Relaxed surfaces of GaCu3 (P63/mmc)

Miller indices refer to the conventional cell with roughly a = 5.2 Å, c = 4.2 Å. A slab's termination, or an adsorbate's site, needn't be the most stable one. Unless it was free, the lattice is the bulk crystal's, which may come from another functional.

A (10-10) slab (18 Cu and 6 Ga atoms), relaxed in r2SCAN:
24
Lattice="4.1982 0 0 0 5.1678 0 0 0 26.0746" pbc="T T F"
Ga 1.05 2.584 7.115
Cu 1.05 0 7.223
Cu 3.149 1.286 7.776
Cu 3.149 3.882 7.776
Cu 1.05 1.284 9.35
Cu 1.05 3.884 9.35
Cu 3.149 0 10.024
Ga 3.149 2.584 10.025
Ga 1.05 0 11.565
Cu 1.05 2.584 11.586
Cu 3.149 1.305 12.282
Cu 3.149 3.862 12.282
Cu 1.05 1.305 13.793
Cu 1.05 3.862 13.793
Ga 3.149 0 14.51
Cu 3.149 2.584 14.488
Ga 1.05 2.584 16.05
Cu 1.05 0 16.05
Cu 3.149 1.284 16.724
Cu 3.149 3.884 16.724
Cu 1.05 1.286 18.298
Cu 1.05 3.882 18.298
Cu 3.149 0 18.852
Ga 3.149 2.584 18.959

A (10-10) slab (18 Cu and 6 Ga atoms), relaxed in r2SCAN:
24
Lattice="4.1982 0 0 0 5.1678 0 0 0 26.0869" pbc="T T F"
Cu 1.05 1.296 7.222
Cu 1.05 3.872 7.222
Ga 3.149 0 7.576
Cu 3.149 2.584 7.788
Ga 1.05 2.584 9.334
Cu 1.05 0 9.4
Cu 3.149 1.264 10.05
Cu 3.149 3.904 10.05
Cu 1.05 1.285 11.558
Cu 1.05 3.883 11.558
Cu 3.149 0 12.283
Ga 3.149 2.584 12.285
Ga 1.05 0 13.802
Cu 1.05 2.584 13.804
Cu 3.149 1.299 14.529
Cu 3.149 3.869 14.529
Cu 1.05 1.32 16.037
Cu 1.05 3.848 16.037
Cu 3.149 2.584 16.687
Ga 3.149 0 16.753
Cu 1.05 0 18.299
Ga 1.05 2.584 18.511
Cu 3.149 1.288 18.865
Cu 3.149 3.88 18.865

A (20-21) slab (36 Cu and 12 Ga atoms), relaxed in r2SCAN:
48
Lattice="5.1678 0 0 2.5839 9.5146 0 0 0 24.3645" pbc="T T F"
Ga 5.169 0.589 7.058
Cu 2.585 0.488 7.153
Cu 3.853 5.295 7.203
Cu 6.487 5.296 7.202
Ga 5.168 7.431 7.298
Cu 1.309 2.691 7.437
Cu 3.86 2.691 7.438
Cu 2.585 7.491 7.442
Cu 2.584 4.187 9.048
Ga 5.169 4.168 9.018
Cu 3.861 8.944 9.053
Cu 6.478 8.944 9.053
Ga 2.583 1.635 9.404
Cu 3.867 6.416 9.429
Cu 6.468 6.417 9.43
Cu 5.168 1.615 9.483
Cu 1.284 3.14 11.036
Cu 3.883 3.139 11.037
Cu 2.584 7.911 11.025
Ga 5.168 7.907 11.018
Cu 1.285 0.576 11.378
Cu 3.884 0.575 11.379
Ga 2.585 5.333 11.359
Cu 5.169 5.312 11.381
Ga 2.583 2.076 13.005
Cu 5.167 2.097 12.984
Cu 3.883 6.834 12.987
Cu 6.452 6.834 12.986
Cu 1.284 4.27 13.328
Cu 3.883 4.27 13.329
Ga 2.584 9.018 13.346
Cu 5.168 9.013 13.339
Cu 1.3 0.993 14.935
Cu 3.867 0.993 14.934
Cu 5.168 5.795 14.882
Ga 2.584 5.775 14.96
Cu 2.583 3.223 15.316
Ga 5.167 3.242 15.347
Cu 3.891 7.98 15.311
Cu 6.442 7.98 15.312
Cu 1.308 4.719 16.927
Cu 3.859 4.719 16.927
Cu 5.166 9.433 16.922
Ga 2.583 9.493 17.067
Cu 1.315 2.114 17.162
Cu 3.849 2.113 17.163
Cu 2.583 6.921 17.212
Ga 5.167 6.821 17.307

A (30-31) slab (48 Cu and 16 Ga atoms), relaxed in r2SCAN:
64
Lattice="5.1678 0 0 2.5839 13.366 0 0 0 24.6828" pbc="T T F"
Ga 5.168 10.901 7.129
Cu 3.868 8.728 7.207
Cu 6.465 8.729 7.207
Cu 2.585 10.874 7.269
Ga 5.167 4.071 7.732
Cu 2.581 3.993 7.839
Cu 1.309 6.207 7.815
Cu 3.86 6.205 7.814
Ga 2.586 1.485 8.371
Cu 3.864 12.689 8.435
Cu 6.475 12.689 8.433
Cu 5.171 1.555 8.476
Cu 2.584 7.939 9.181
Ga 5.168 7.907 9.17
Cu 3.872 10.199 9.295
Cu 6.467 10.199 9.294
Cu 1.275 3.229 9.88
Cu 3.891 3.228 9.878
Ga 2.585 5.457 9.906
Cu 5.168 5.445 9.982
Cu 1.282 0.762 10.56
Cu 3.89 0.761 10.56
Cu 2.585 11.939 10.581
Ga 5.169 11.943 10.576
Cu 3.885 7.18 11.288
Cu 6.452 7.179 11.287
Ga 2.585 9.396 11.317
Cu 5.168 9.388 11.338
Ga 2.583 2.45 11.972
Cu 5.166 2.465 11.965
Cu 1.282 4.68 12.013
Cu 3.883 4.679 12.013
Ga 0.001 0.008 12.711
Cu 3.886 11.143 12.67
Cu 6.452 11.144 12.67
Cu 5.169 13.358 12.718
Cu 5.168 6.435 13.345
Ga 2.583 6.427 13.366
Cu 3.884 8.644 13.395
Cu 6.45 8.643 13.395
Cu 1.302 1.695 14.122
Cu 3.861 1.696 14.123
Cu 2.583 3.884 14.102
Ga 5.167 3.88 14.107
Cu 5.168 10.379 14.701
Ga 2.583 10.366 14.777
Cu 3.893 12.594 14.803
Cu 6.444 12.596 14.805
Cu 1.296 5.625 15.388
Cu 3.869 5.625 15.388
Cu 2.584 7.884 15.502
Ga 5.168 7.916 15.513
Cu 2.581 0.902 16.207
Cu 1.304 3.134 16.248
Cu 3.86 3.134 16.249
Ga 5.166 0.972 16.312
Cu 2.586 11.83 16.844
Cu 3.859 9.616 16.868
Cu 6.475 9.618 16.869
Ga 5.169 11.752 16.951
Cu 2.583 4.949 17.414
Cu 3.87 7.094 17.476
Cu 6.467 7.095 17.476
Ga 5.168 4.923 17.554
